Relaxed structures from a DFT study of SiMe3Cl adsorbed on bare bixbyite Y2O3(111)

They can include metastable forms and reference structures, such as a clean host or a free molecule. Learned potentials proposed many of the starting structures, and made any amorphous part.

A slab (C3ClH9O72SiY48), relaxed in r2SCAN+rVV10 with the first 40 atoms held:
134
Lattice="14.9658 0 0 -7.4829 12.9608 0 0 0 29" pbc="T T F"
O -0.028 6.558 5
O -1.793 9.699 5
O 1.81 9.658 5.001
O 3.585 6.307 5.317
O -3.818 6.697 5.316
O 0.222 12.912 5.317
O 9.199 3.11 5.449
O 7.665 6.412 5.45
O 10.955 0.029 5.457
O 5.573 3.434 5.451
O 2.027 3.454 5.459
O 9.457 9.473 5.458
Y 7.277 2.026 5.811
Y 9.565 5.29 5.811
Y 5.596 5.64 5.811
Y -0.003 8.639 5.75
Y -1.866 5.791 5.893
Y 3.393 8.45 5.894
Y -1.538 11.675 5.894
Y 11.103 2.109 6.04
Y 3.754 2.286 6.041
Y 1.62 5.535 6.039
Y 7.582 8.562 6.041
Y -3.504 8.785 6.039
Y 1.873 11.597 6.039
Y 0.318 2.337 6.259
Y -5.621 11.512 6.259
Y 5.294 12.068 6.259
O 1.976 0.774 6.368
O 13.301 1.325 6.368
O 7.161 10.857 6.368
O 5.379 0.816 6.641
O 11.563 4.25 6.64
O 5.496 7.889 6.642
O -0.355 4.382 6.806
O 3.86 10.463 6.805
O -3.515 11.072 6.805
O -1.696 7.598 7.076
O 1.743 7.694 7.076
O -0.058 10.624 7.076
O 7.549 2.285 7.977
O 5.676 5.273 7.979
O 9.206 5.403 7.978
O 10.997 1.9 8.212
O 3.625 2.485 8.215
O 7.82 8.571 8.212
O 0.287 2.111 8.442
O 2.004 5.132 8.363
O -4.051 8.654 8.358
O -5.804 11.651 8.438
O 2.033 12.133 8.355
O 5.507 12.155 8.437
Y 2.136 0.877 8.832
Y 5.58 1.337 8.815
Y 13.13 1.408 8.844
Y 11.012 4.16 8.808
Y 5.851 7.453 8.807
Y 7.171 10.667 8.825
Y -0.004 4.32 9.02
Y 7.479 4.318 9.017
Y -3.745 10.8 9.016
Y 3.736 10.793 9.012
Y 9.108 1.181 9.218
Y 3.945 4.478 9.226
Y 1.825 7.239 9.207
Y 9.382 7.297 9.225
Y -2.142 7.762 9.199
Y 0.307 10.929 9.208
O -0.294 6.53 9.603
O 1.979 9.446 9.613
O -1.693 9.946 9.588
O -2.015 3.509 9.684
O 5.452 9.458 9.672
O -3.443 12.945 9.679
O 7.144 0.068 9.832
O 11.334 6.153 9.822
O 3.963 6.742 9.824
O 5.751 3.238 10.059
O 9.281 3.37 10.054
O 7.405 6.356 10.059
O 13.203 0.94 10.972
O 1.689 1.042 10.96
O 7.536 10.973 10.954
O 0.345 4.255 11.236
O -3.975 10.532 11.231
O 3.65 11.13 11.207
O 9.473 0.76 11.368
O 3.394 4.388 11.398
O 9.579 7.822 11.396
O 0.3 10.735 11.624
O 1.658 7.329 11.691
O -1.985 7.863 11.672
Y -0.323 6.304 11.781
Y 2.192 9.565 11.812
Y -1.865 10.088 11.769
Y 7.406 0.061 12.015
Y -1.636 3.095 12
Y 11.206 6.351 11.993
Y 3.851 6.533 11.993
Y 5.61 10 11.971
Y -3.98 12.815 11.996
Y 1.857 2.847 12.144
Y 9.018 9.926 12.137
Y 11.533 0.168 12.163
Y 9.365 2.994 12.219
Y 5.397 3.346 12.224
Y 7.682 6.612 12.225
Y 14.96 0.001 12.264
O 7.3 2.222 12.59
O -2.035 5.182 12.583
O 9.384 5.205 12.592
O 5.757 5.528 12.595
O 4.018 8.611 12.593
O -1.973 12.128 12.578
O 3.809 1.943 12.726
O 11.37 2.32 12.745
O 7.257 8.692 12.732
O 0.016 2.073 13.045
O -5.7 11.901 13.036
O 5.678 11.931 13.057
Cl 2.277 11.642 14.218
H 4.328 9.324 15.042
H 5.659 10.479 15.083
H 12.642 0.339 15.158
C 4.785 10.122 15.632
Si 3.636 11.539 15.919
C 11.935 0.234 15.984
H 11.221 1.06 15.951
H 5.106 9.706 16.591
H 12.501 0.315 16.917
H 1.925 10.306 17.214
C 2.458 11.252 17.327
H 1.722 12.053 17.407
H 3.015 11.21 18.267

A slab (C3ClH9O72SiY48), relaxed in r2SCAN+rVV10 with the first 40 atoms held:
134
Lattice="14.9658 0 0 -7.4829 12.9608 0 0 0 29" pbc="T T F"
O -0.028 6.558 5
O -1.793 9.699 5
O 1.81 9.658 5.001
O 3.585 6.307 5.317
O -3.818 6.697 5.316
O 0.222 12.912 5.317
O 9.199 3.11 5.449
O 7.665 6.412 5.45
O 10.955 0.029 5.457
O 5.573 3.434 5.451
O 2.027 3.454 5.459
O 9.457 9.473 5.458
Y 7.277 2.026 5.811
Y 9.565 5.29 5.811
Y 5.596 5.64 5.811
Y -0.003 8.639 5.75
Y -1.866 5.791 5.893
Y 3.393 8.45 5.894
Y -1.538 11.675 5.894
Y 11.103 2.109 6.04
Y 3.754 2.286 6.041
Y 1.62 5.535 6.039
Y 7.582 8.562 6.041
Y -3.504 8.785 6.039
Y 1.873 11.597 6.039
Y 0.318 2.337 6.259
Y -5.621 11.512 6.259
Y 5.294 12.068 6.259
O 1.976 0.774 6.368
O 13.301 1.325 6.368
O 7.161 10.857 6.368
O 5.379 0.816 6.641
O 11.563 4.25 6.64
O 5.496 7.889 6.642
O -0.355 4.382 6.806
O 3.86 10.463 6.805
O -3.515 11.072 6.805
O -1.696 7.598 7.076
O 1.743 7.694 7.076
O -0.058 10.624 7.076
O 7.55 2.277 7.974
O 5.673 5.268 7.972
O 9.205 5.385 7.973
O 10.996 1.896 8.216
O 3.626 2.49 8.206
O 7.807 8.578 8.21
O -4.047 8.663 8.348
O 0.282 2.099 8.437
O 2.012 5.123 8.355
O -5.812 11.66 8.44
O 2.032 12.126 8.373
O 5.508 12.145 8.445
Y 2.143 0.879 8.808
Y 5.577 1.338 8.809
Y 13.123 1.404 8.829
Y 11.016 4.189 8.829
Y 5.854 7.441 8.797
Y 7.19 10.663 8.852
Y 0.001 4.315 9.013
Y 7.48 4.32 9.009
Y -3.735 10.796 9.023
Y 3.73 10.805 9.018
Y 9.1 1.185 9.206
Y 3.949 4.476 9.22
Y 1.827 7.225 9.196
Y 9.391 7.299 9.211
Y -2.139 7.76 9.213
Y 0.27 10.915 9.223
O -0.272 6.505 9.564
O 1.974 9.453 9.617
O -1.711 9.967 9.638
O 4.033 0.005 9.67
O -2.01 3.485 9.689
O 5.443 9.447 9.691
O 7.143 0.062 9.823
O 11.322 6.173 9.848
O 3.967 6.738 9.82
O 9.276 3.363 10.049
O 7.387 6.339 10.041
O 5.749 3.235 10.053
O 1.675 1.064 10.942
O 13.166 0.882 10.977
O 7.504 10.97 11.006
O 0.337 4.244 11.23
O -4.016 10.579 11.205
O 9.502 7.843 11.317
O 3.673 11.133 11.279
O 9.472 0.751 11.375
O 3.385 4.388 11.389
O -1.899 7.84 11.523
O 1.666 7.315 11.668
O 0.301 10.729 11.713
Y -0.329 6.306 11.755
Y 2.167 9.524 11.789
Y 5.631 9.912 11.916
Y -1.965 10.045 11.881
Y 7.367 0.057 11.997
Y -1.65 3.137 11.987
Y 3.852 6.515 11.988
Y -3.981 12.828 11.98
Y 11.464 0.236 12.118
Y 1.854 2.868 12.149
Y -3.756 6.516 12.1
Y 0.069 0.032 12.16
Y 9.35 3.055 12.216
Y 5.399 3.348 12.218
Y 7.69 6.617 12.204
Y 9.102 9.882 12.267
O 7.305 2.232 12.573
O -2.058 5.206 12.555
O 9.394 5.24 12.573
O 5.758 5.523 12.575
O 4.017 8.601 12.577
O -1.993 12.149 12.553
O 3.799 1.957 12.714
O 11.355 2.339 12.726
O 7.242 8.689 12.741
O -0.004 2.065 13.013
O -5.721 11.96 13.024
O 5.699 11.919 13.244
Cl -3.756 8.765 13.913
H 2.883 11.991 14.427
H 11.02 0.678 14.723
H 4.695 9.492 14.938
Si 5.369 11.886 14.865
C 3.609 12.58 15.01
H 14.051 1.026 15.363
H 6.387 9.697 15.366
C 5.392 10.134 15.487
H 7.579 12.58 15.678
C 14.045 0.013 15.777
H 3.255 12.532 16.043
H 5.133 10.092 16.548
H 13.811 0.073 16.843

A slab (C3ClH9O72SiY48), relaxed in r2SCAN+rVV10 with the first 40 atoms held:
134
Lattice="14.9658 0 0 -7.4829 12.9608 0 0 0 29" pbc="T T F"
O -0.028 6.558 5
O -1.793 9.699 5
O 1.81 9.658 5.001
O 3.585 6.307 5.317
O -3.818 6.697 5.316
O 0.222 12.912 5.317
O 9.199 3.11 5.449
O 7.665 6.412 5.45
O 10.955 0.029 5.457
O 5.573 3.434 5.451
O 2.027 3.454 5.459
O 9.457 9.473 5.458
Y 7.277 2.026 5.811
Y 9.565 5.29 5.811
Y 5.596 5.64 5.811
Y -0.003 8.639 5.75
Y -1.866 5.791 5.893
Y 3.393 8.45 5.894
Y -1.538 11.675 5.894
Y 11.103 2.109 6.04
Y 3.754 2.286 6.041
Y 1.62 5.535 6.039
Y 7.582 8.562 6.041
Y -3.504 8.785 6.039
Y 1.873 11.597 6.039
Y 0.318 2.337 6.259
Y -5.621 11.512 6.259
Y 5.294 12.068 6.259
O 1.976 0.774 6.368
O 13.301 1.325 6.368
O 7.161 10.857 6.368
O 5.379 0.816 6.641
O 11.563 4.25 6.64
O 5.496 7.889 6.642
O -0.355 4.382 6.806
O 3.86 10.463 6.805
O -3.515 11.072 6.805
O -1.696 7.598 7.076
O 1.743 7.694 7.076
O -0.058 10.624 7.076
O 7.549 2.285 7.977
O 5.676 5.273 7.979
O 9.206 5.403 7.978
O 10.997 1.9 8.212
O 3.625 2.485 8.215
O 7.82 8.571 8.212
O 0.287 2.111 8.442
O 2.004 5.132 8.363
O -4.051 8.654 8.358
O -5.804 11.651 8.438
O 2.033 12.133 8.355
O 5.507 12.155 8.437
Y 2.136 0.877 8.832
Y 5.58 1.337 8.815
Y 13.13 1.408 8.844
Y 11.012 4.16 8.808
Y 5.851 7.453 8.807
Y 7.171 10.668 8.825
Y -0.004 4.32 9.02
Y 7.479 4.318 9.017
Y -3.745 10.8 9.016
Y 3.736 10.793 9.013
Y 9.107 1.181 9.218
Y 3.944 4.478 9.226
Y 1.825 7.239 9.207
Y 9.382 7.297 9.225
Y -2.142 7.762 9.199
Y 0.307 10.929 9.208
O -0.294 6.53 9.603
O 1.979 9.446 9.613
O -1.694 9.946 9.588
O -2.015 3.509 9.684
O 5.452 9.458 9.672
O -3.443 12.945 9.679
O 7.144 0.068 9.832
O 11.334 6.153 9.822
O 3.963 6.742 9.824
O 5.751 3.238 10.059
O 9.281 3.371 10.054
O 7.405 6.356 10.06
O 13.203 0.94 10.972
O 1.689 1.042 10.96
O 7.536 10.974 10.954
O 0.345 4.254 11.236
O -3.976 10.532 11.231
O 3.65 11.13 11.207
O 9.473 0.76 11.368
O 3.394 4.388 11.398
O 9.578 7.822 11.396
O 0.3 10.735 11.623
O 1.658 7.329 11.69
O -1.986 7.863 11.672
Y -0.323 6.304 11.781
Y 2.192 9.565 11.812
Y -1.865 10.088 11.769
Y 7.406 0.061 12.015
Y -1.636 3.095 12
Y 11.206 6.351 11.993
Y 3.851 6.533 11.993
Y 5.61 10.001 11.971
Y -3.98 12.815 11.996
Y 1.857 2.847 12.144
Y 9.017 9.926 12.137
Y 11.532 0.168 12.163
Y 9.365 2.994 12.219
Y 5.397 3.346 12.224
Y 7.682 6.612 12.225
Y 14.959 0.001 12.265
O 7.299 2.222 12.59
O -2.035 5.182 12.583
O 9.384 5.205 12.592
O 5.757 5.528 12.595
O 4.018 8.612 12.594
O -1.973 12.128 12.578
O 3.809 1.943 12.726
O 11.37 2.32 12.745
O 7.257 8.692 12.732
O 0.016 2.073 13.045
O -5.7 11.901 13.036
O 5.677 11.932 13.057
Cl 2.27 11.644 14.216
H 4.319 9.329 15.046
H 5.65 10.484 15.091
H 12.628 0.346 15.158
C 4.774 10.127 15.637
Si 3.624 11.544 15.921
C 11.923 0.239 15.986
H 11.21 1.064 15.957
H 5.092 9.711 16.597
H 12.492 0.318 16.918
H 1.914 10.312 17.219
C 2.442 11.261 17.326
H 1.702 12.06 17.396
H 2.995 11.231 18.269

A slab (C3ClH9O72SiY48), relaxed in r2SCAN+rVV10 with the first 40 atoms held:
134
Lattice="14.9658 0 0 -7.4829 12.9608 0 0 0 29" pbc="T T F"
O -0.028 6.558 5
O -1.793 9.699 5
O 1.81 9.658 5.001
O 3.585 6.307 5.317
O -3.818 6.697 5.316
O 0.222 12.912 5.317
O 9.199 3.11 5.449
O 7.665 6.412 5.45
O 10.955 0.029 5.457
O 5.573 3.434 5.451
O 2.027 3.454 5.459
O 9.457 9.473 5.458
Y 7.277 2.026 5.811
Y 9.565 5.29 5.811
Y 5.596 5.64 5.811
Y -0.003 8.639 5.75
Y -1.866 5.791 5.893
Y 3.393 8.45 5.894
Y -1.538 11.675 5.894
Y 11.103 2.109 6.04
Y 3.754 2.286 6.041
Y 1.62 5.535 6.039
Y 7.582 8.562 6.041
Y -3.504 8.785 6.039
Y 1.873 11.597 6.039
Y 0.318 2.337 6.259
Y -5.621 11.512 6.259
Y 5.294 12.068 6.259
O 1.976 0.774 6.368
O 13.301 1.325 6.368
O 7.161 10.857 6.368
O 5.379 0.816 6.641
O 11.563 4.25 6.64
O 5.496 7.889 6.642
O -0.355 4.382 6.806
O 3.86 10.463 6.805
O -3.515 11.072 6.805
O -1.696 7.598 7.076
O 1.743 7.694 7.076
O -0.058 10.624 7.076
O 7.555 2.282 7.978
O 5.684 5.275 7.978
O 9.208 5.404 7.979
O 10.992 1.898 8.211
O 3.626 2.482 8.213
O 7.819 8.573 8.215
O 0.287 2.109 8.437
O 2.005 5.129 8.356
O -4.044 8.655 8.363
O -5.802 11.651 8.441
O 2.033 12.137 8.358
O 5.505 12.157 8.438
Y 2.133 0.881 8.845
Y 5.577 1.339 8.808
Y 13.132 1.412 8.824
Y 11.008 4.162 8.806
Y 5.847 7.454 8.815
Y 7.171 10.667 8.832
Y -0.007 4.324 9.013
Y 7.479 4.319 9.017
Y -3.743 10.799 9.021
Y 3.739 10.799 9.016
Y 9.108 1.182 9.225
Y 3.948 4.478 9.218
Y 1.825 7.225 9.208
Y 9.385 7.301 9.226
Y -2.13 7.756 9.207
Y 0.307 10.929 9.2
O -0.295 6.519 9.613
O 1.974 9.449 9.588
O -1.684 9.945 9.603
O -2.022 3.505 9.671
O 5.446 9.465 9.679
O -3.44 12.947 9.684
O 7.141 0.064 9.821
O 11.337 6.152 9.823
O 3.966 6.735 9.832
O 5.758 3.233 10.054
O 9.282 3.365 10.059
O 7.409 6.355 10.059
O 13.215 0.943 10.954
O 1.692 1.052 10.972
O 7.538 10.972 10.96
O 0.327 4.229 11.208
O -3.974 10.53 11.236
O 3.622 11.133 11.23
O 9.464 0.75 11.396
O 3.401 4.372 11.369
O 9.583 7.822 11.398
O 1.661 7.328 11.624
O -1.968 7.855 11.69
O 0.316 10.743 11.672
Y -0.299 6.275 11.813
Y 2.183 9.527 11.769
Y -1.866 10.083 11.781
Y 7.377 0.075 11.993
Y -1.631 3.097 11.97
Y 11.211 6.354 11.992
Y 3.829 6.511 12.016
Y 5.602 9.995 11.996
Y -3.987 12.825 12
Y 11.567 0.183 12.137
Y 9.017 9.924 12.144
Y 1.858 2.884 12.164
Y 9.365 2.997 12.225
Y 5.39 3.348 12.22
Y 7.679 6.608 12.224
Y 0.001 0 12.264
O 7.295 2.226 12.592
O -2.038 5.17 12.593
O 9.388 5.205 12.595
O 5.754 5.523 12.59
O 4.003 8.601 12.579
O -1.981 12.127 12.583
O 3.804 1.949 12.746
O 11.378 2.325 12.732
O 7.258 8.686 12.726
O -5.7 11.905 13.045
O 5.67 11.942 13.036
O 0.007 2.072 13.057
Cl 1.449 5.165 14.219
H -1.591 4.537 15.018
H -1.253 2.808 15.081
H 1.45 1.849 15.17
C -1.13 3.75 15.62
Si 0.667 4.045 15.919
C 1.7 2.516 15.999
H 2.771 2.726 15.977
H -1.658 3.689 16.576
H 1.479 1.985 16.93
H 0.433 6.149 17.201
C 0.99 5.218 17.324
H 2.05 5.461 17.412
H 0.669 4.76 18.263

A slab (C3ClH9O72SiY48), relaxed in r2SCAN+rVV10 with the first 40 atoms held:
134
Lattice="14.9658 0 0 -7.4829 12.9608 0 0 0 29" pbc="T T F"
O -0.028 6.558 5
O -1.793 9.699 5
O 1.81 9.658 5.001
O 3.585 6.307 5.317
O -3.818 6.697 5.316
O 0.222 12.912 5.317
O 9.199 3.11 5.449
O 7.665 6.412 5.45
O 10.955 0.029 5.457
O 5.573 3.434 5.451
O 2.027 3.454 5.459
O 9.457 9.473 5.458
Y 7.277 2.026 5.811
Y 9.565 5.29 5.811
Y 5.596 5.64 5.811
Y -0.003 8.639 5.75
Y -1.866 5.791 5.893
Y 3.393 8.45 5.894
Y -1.538 11.675 5.894
Y 11.103 2.109 6.04
Y 3.754 2.286 6.041
Y 1.62 5.535 6.039
Y 7.582 8.562 6.041
Y -3.504 8.785 6.039
Y 1.873 11.597 6.039
Y 0.318 2.337 6.259
Y -5.621 11.512 6.259
Y 5.294 12.068 6.259
O 1.976 0.774 6.368
O 13.301 1.325 6.368
O 7.161 10.857 6.368
O 5.379 0.816 6.641
O 11.563 4.25 6.64
O 5.496 7.889 6.642
O -0.355 4.382 6.806
O 3.86 10.463 6.805
O -3.515 11.072 6.805
O -1.696 7.598 7.076
O 1.743 7.694 7.076
O -0.058 10.624 7.076
O 7.541 2.293 7.97
O 5.671 5.277 7.976
O 9.207 5.404 7.973
O 11.005 1.9 8.212
O 3.626 2.486 8.213
O 7.818 8.573 8.211
O 0.278 2.103 8.449
O 1.997 5.139 8.371
O -4.06 8.65 8.351
O -5.81 11.653 8.44
O 2.042 12.134 8.353
O 5.518 12.152 8.435
Y 2.143 0.884 8.813
Y 5.597 1.328 8.828
Y 11.012 4.158 8.808
Y 5.847 7.445 8.802
Y 7.171 10.667 8.81
Y 13.119 1.391 8.873
Y -0.003 4.325 9.025
Y 7.475 4.321 9.009
Y -3.742 10.795 9.007
Y 3.734 10.807 9.022
Y 9.098 1.183 9.199
Y 3.941 4.48 9.223
Y 1.828 7.264 9.22
Y 9.382 7.293 9.219
Y -2.145 7.758 9.195
Y 0.302 10.929 9.212
O -0.289 6.536 9.608
O 2.017 9.467 9.64
O -1.714 9.937 9.559
O 12.95 3.487 9.707
O 5.463 9.451 9.678
O -3.449 12.948 9.675
O 7.165 0.068 9.845
O 11.331 6.147 9.82
O 3.96 6.741 9.823
O 9.273 3.387 10.039
O 5.75 3.243 10.051
O 7.403 6.36 10.054
O 1.685 1.067 10.948
O 13.16 0.873 11.031
O 7.496 11.003 10.962
O 0.344 4.262 11.244
O -3.979 10.537 11.216
O 3.742 11.158 11.237
O 9.513 0.802 11.316
O 3.391 4.389 11.392
O 9.576 7.833 11.387
O 0.253 10.679 11.511
O 1.653 7.358 11.714
O -1.996 7.857 11.66
Y -1.864 10.081 11.749
Y -0.321 6.319 11.788
Y 2.193 9.629 11.871
Y 5.611 9.948 11.918
Y -1.647 3.103 12.003
Y 11.205 6.356 11.991
Y 3.835 6.531 11.992
Y -3.937 12.824 11.978
Y 1.872 2.873 12.148
Y 9.024 9.939 12.11
Y 0.006 12.958 12.09
Y 0.059 0.056 12.171
Y 11.403 0.204 12.243
Y 9.342 3.019 12.204
Y 5.416 3.336 12.218
Y 7.676 6.616 12.219
O 4.045 8.609 12.536
O 7.308 2.201 12.561
O -2.037 5.183 12.58
O 9.37 5.22 12.579
O 5.759 5.527 12.577
O -1.948 12.126 12.556
O 3.811 1.949 12.713
O 11.352 2.355 12.732
O 7.261 8.711 12.72
O 0.023 2.066 13.033
O -5.692 11.923 12.979
O 5.734 11.922 13.308
Cl 1.946 11.781 13.889
Si 5.764 11.906 14.979
H 12.546 1.316 15.196
H 5.746 9.437 15.159
H 4.103 10.079 15.247
H 0.398 0.21 15.313
H 8.209 11.445 15.303
H 11.134 0.261 15.4
C 12.201 0.363 15.608
C 5.134 10.251 15.561
C 7.489 12.197 15.624
H 12.306 0.428 16.695
H 5.17 10.185 16.652
H 7.452 12.197 16.718

A slab (C3ClH9O72SiY48), relaxed in r2SCAN+rVV10 with the first 40 atoms held:
134
Lattice="14.9658 0 0 -7.4829 12.9608 0 0 0 29" pbc="T T F"
O -0.028 6.558 5
O -1.793 9.699 5
O 1.81 9.658 5.001
O 3.585 6.307 5.317
O -3.818 6.697 5.316
O 0.222 12.912 5.317
O 9.199 3.11 5.449
O 7.665 6.412 5.45
O 10.955 0.029 5.457
O 5.573 3.434 5.451
O 2.027 3.454 5.459
O 9.457 9.473 5.458
Y 7.277 2.026 5.811
Y 9.565 5.29 5.811
Y 5.596 5.64 5.811
Y -0.003 8.639 5.75
Y -1.866 5.791 5.893
Y 3.393 8.45 5.894
Y -1.538 11.675 5.894
Y 11.103 2.109 6.04
Y 3.754 2.286 6.041
Y 1.62 5.535 6.039
Y 7.582 8.562 6.041
Y -3.504 8.785 6.039
Y 1.873 11.597 6.039
Y 0.318 2.337 6.259
Y -5.621 11.512 6.259
Y 5.294 12.068 6.259
O 1.976 0.774 6.368
O 13.301 1.325 6.368
O 7.161 10.857 6.368
O 5.379 0.816 6.641
O 11.563 4.25 6.64
O 5.496 7.889 6.642
O -0.355 4.382 6.806
O 3.86 10.463 6.805
O -3.515 11.072 6.805
O -1.696 7.598 7.076
O 1.743 7.694 7.076
O -0.058 10.624 7.076
O 7.555 2.281 7.978
O 5.685 5.275 7.978
O 9.208 5.404 7.979
O 10.992 1.898 8.211
O 3.626 2.482 8.213
O 7.819 8.573 8.215
O 0.287 2.109 8.437
O 2.005 5.129 8.356
O -4.044 8.654 8.363
O -5.802 11.651 8.441
O 2.033 12.137 8.358
O 5.505 12.157 8.438
Y 2.133 0.881 8.844
Y 5.577 1.339 8.808
Y 13.132 1.412 8.825
Y 11.008 4.162 8.806
Y 5.847 7.454 8.815
Y 7.171 10.667 8.832
Y -0.007 4.324 9.013
Y 7.48 4.319 9.017
Y -3.743 10.799 9.021
Y 3.739 10.799 9.016
Y 9.108 1.181 9.225
Y 3.948 4.478 9.218
Y 1.825 7.225 9.208
Y 9.385 7.301 9.227
Y -2.13 7.756 9.207
Y 0.307 10.929 9.2
O -0.296 6.519 9.613
O 1.974 9.449 9.588
O -1.685 9.945 9.603
O -2.022 3.505 9.672
O 5.446 9.465 9.68
O -3.44 12.946 9.684
O 7.141 0.064 9.822
O 11.337 6.152 9.824
O 3.966 6.735 9.832
O 5.758 3.233 10.054
O 9.282 3.365 10.059
O 7.409 6.355 10.059
O 13.215 0.943 10.954
O 1.692 1.051 10.972
O 7.538 10.972 10.96
O 0.328 4.229 11.208
O -3.974 10.53 11.236
O 3.622 11.132 11.231
O 9.464 0.749 11.396
O 3.402 4.371 11.368
O 9.583 7.822 11.398
O 1.661 7.328 11.624
O -1.968 7.855 11.691
O 0.316 10.743 11.672
Y -0.299 6.275 11.813
Y 2.183 9.526 11.769
Y -1.866 10.083 11.781
Y 7.377 0.075 11.993
Y -1.631 3.097 11.971
Y 11.211 6.354 11.993
Y 3.829 6.511 12.016
Y 5.602 9.994 11.996
Y -3.987 12.825 12
Y 11.567 0.183 12.137
Y 9.017 9.924 12.144
Y 1.859 2.884 12.163
Y 9.365 2.997 12.225
Y 5.39 3.348 12.219
Y 7.679 6.608 12.224
Y 0 0 12.264
O 7.295 2.226 12.592
O -2.038 5.17 12.594
O 9.388 5.205 12.595
O 5.754 5.523 12.59
O 4.003 8.6 12.578
O -1.981 12.127 12.583
O 3.804 1.949 12.745
O 11.378 2.325 12.732
O 7.258 8.685 12.726
O -5.7 11.905 13.045
O 5.67 11.941 13.036
O 0.007 2.072 13.057
Cl 1.465 5.163 14.216
H 1.457 1.829 15.145
H -1.225 2.825 15.089
H -1.56 4.556 15.082
C -1.089 3.751 15.651
H 2.809 2.693 15.914
Si 0.715 4.031 15.921
C 1.738 2.493 15.967
H -1.597 3.663 16.616
H 1.539 1.962 16.903
H 0.525 6.123 17.229
C 1.076 5.187 17.33
H 2.14 5.42 17.397
H 0.773 4.721 18.272

A slab (C3ClH9O72SiY48), relaxed in r2SCAN+rVV10 with the first 40 atoms held:
134
Lattice="14.9658 0 0 -7.4829 12.9608 0 0 0 29" pbc="T T F"
O -0.028 6.558 5
O -1.793 9.699 5
O 1.81 9.658 5.001
O 3.585 6.307 5.317
O -3.818 6.697 5.316
O 0.222 12.912 5.317
O 9.199 3.11 5.449
O 7.665 6.412 5.45
O 10.955 0.029 5.457
O 5.573 3.434 5.451
O 2.027 3.454 5.459
O 9.457 9.473 5.458
Y 7.277 2.026 5.811
Y 9.565 5.29 5.811
Y 5.596 5.64 5.811
Y -0.003 8.639 5.75
Y -1.866 5.791 5.893
Y 3.393 8.45 5.894
Y -1.538 11.675 5.894
Y 11.103 2.109 6.04
Y 3.754 2.286 6.041
Y 1.62 5.535 6.039
Y 7.582 8.562 6.041
Y -3.504 8.785 6.039
Y 1.873 11.597 6.039
Y 0.318 2.337 6.259
Y -5.621 11.512 6.259
Y 5.294 12.068 6.259
O 1.976 0.774 6.368
O 13.301 1.325 6.368
O 7.161 10.857 6.368
O 5.379 0.816 6.641
O 11.563 4.25 6.64
O 5.496 7.889 6.642
O -0.355 4.382 6.806
O 3.86 10.463 6.805
O -3.515 11.072 6.805
O -1.696 7.598 7.076
O 1.743 7.694 7.076
O -0.058 10.624 7.076
O 7.56 2.279 7.971
O 5.694 5.28 7.973
O 9.212 5.401 7.974
O 10.99 1.896 8.206
O 3.628 2.472 8.21
O 7.819 8.576 8.216
O 1.998 5.125 8.348
O 0.285 2.098 8.44
O -4.041 8.658 8.374
O -5.795 11.66 8.445
O 2.034 12.142 8.354
O 5.519 12.156 8.437
Y 5.589 1.35 8.797
Y 13.126 1.417 8.807
Y 11.012 4.162 8.808
Y 5.823 7.446 8.83
Y 7.182 10.664 8.83
Y 2.13 0.896 8.852
Y -0.006 4.329 9.023
Y 7.479 4.319 9.009
Y -3.746 10.789 9.019
Y 3.739 10.804 9.013
Y 9.109 1.183 9.22
Y 3.943 4.484 9.211
Y 1.825 7.229 9.214
Y 9.383 7.289 9.207
Y -2.111 7.737 9.223
Y 0.306 10.931 9.196
O -0.3 6.497 9.638
O 1.98 9.474 9.564
O -1.697 9.945 9.617
O 12.938 3.491 9.67
O 5.464 9.479 9.69
O -3.426 12.951 9.691
O 7.141 0.068 9.819
O 11.334 6.155 9.823
O 3.952 6.72 9.849
O 5.776 3.228 10.041
O 9.284 3.362 10.053
O 7.409 6.353 10.05
O 13.201 0.92 10.942
O 1.707 1.015 11.005
O 7.614 10.962 10.978
O 0.322 4.194 11.205
O 3.633 11.131 11.23
O 3.416 4.309 11.317
O -4.001 10.576 11.28
O 9.467 0.738 11.389
O 9.574 7.829 11.377
O 1.636 7.397 11.523
O -1.966 7.858 11.714
O 0.309 10.747 11.667
Y 2.18 9.524 11.755
Y -1.855 10.076 11.789
Y -0.24 6.237 11.881
Y -3.923 12.882 11.916
Y 7.392 0.079 11.987
Y -1.643 3.1 11.98
Y 11.227 6.353 11.997
Y 5.585 9.964 11.987
Y 11.548 0.173 12.148
Y 3.711 6.451 12.1
Y 9.023 9.812 12.12
Y 14.898 0.045 12.16
Y 9.361 3.002 12.218
Y 5.385 3.353 12.204
Y 7.639 6.571 12.217
Y 1.85 2.943 12.267
O 7.298 2.226 12.575
O -2.048 5.161 12.554
O 9.375 5.211 12.573
O 5.725 5.516 12.573
O 3.997 8.576 12.555
O -1.98 12.14 12.577
O 3.814 1.929 12.742
O 11.365 2.312 12.714
O 7.256 8.665 12.727
O -0.021 2.027 13.025
O 5.69 11.925 13.013
O -5.694 11.94 13.244
Cl 1.764 5.326 13.914
H -4.359 9.468 14.45
H 8.847 9.222 14.731
Si -5.504 11.681 14.867
H -3.091 12.286 14.935
C -5.236 9.809 15.023
H 3.373 0.692 15.361
H 7.043 11.681 15.372
C -3.994 12.573 15.484
H 0.277 0.303 15.653
C 7.925 12.189 15.773
H -5.03 9.529 16.059
H -3.827 12.372 16.546
H 7.993 11.978 16.843
